Relaxed crystal structures

CaCdSeS (P3m1), relaxed in r2SCAN+rVV10:
{"group": "P3m1", "cell": {"a": 4.636, "c": 5.989}, "sites": [["Ca", "1a", 0, 0, 0], ["Cd", "1b", "1/3", "2/3", 0.4411], ["Se", "1a", 0, 0, 0.5088], ["S", "1b", "1/3", "2/3", 0.0058]]}

MgCdTeS (P3m1), relaxed in r2SCAN+rVV10:
{"group": "P3m1", "cell": {"a": 4.306, "c": 7.081}, "sites": [["Mg", "1a", 0, 0, 0], ["Cd", "1b", "1/3", "2/3", 0.4356], ["Te", "1a", 0, 0, 0.6036], ["S", "1b", "1/3", "2/3", 0.0773]]}

MgHgSeS (P3m1), relaxed in r2SCAN+rVV10:
{"group": "P3m1", "cell": {"a": 4.17, "c": 6.82}, "sites": [["Mg", "1a", 0, 0, 0], ["Hg", "1b", "1/3", "2/3", 0.4653], ["Se", "1a", 0, 0, 0.6212], ["S", "1b", "1/3", "2/3", 0.0916]]}

MgCdTe2 (P3m1), relaxed in r2SCAN+rVV10:
{"group": "P3m1", "cell": {"a": 4.581, "c": 7.49}, "sites": [["Mg", "1a", 0, 0, 0], ["Cd", "1b", "1/3", "2/3", 0.4949], ["Te", "1a", 0, 0, 0.6269], ["Te", "1b", "1/3", "2/3", 0.1177]]}

MgZnTeS (P3m1), relaxed in r2SCAN+rVV10:
{"group": "P3m1", "cell": {"a": 4.176, "c": 6.743}, "sites": [["Mg", "1a", 0, 0, 0], ["Zn", "1b", "1/3", "2/3", 0.4359], ["Te", "1a", 0, 0, 0.5815], ["S", "1b", "1/3", "2/3", 0.0893]]}
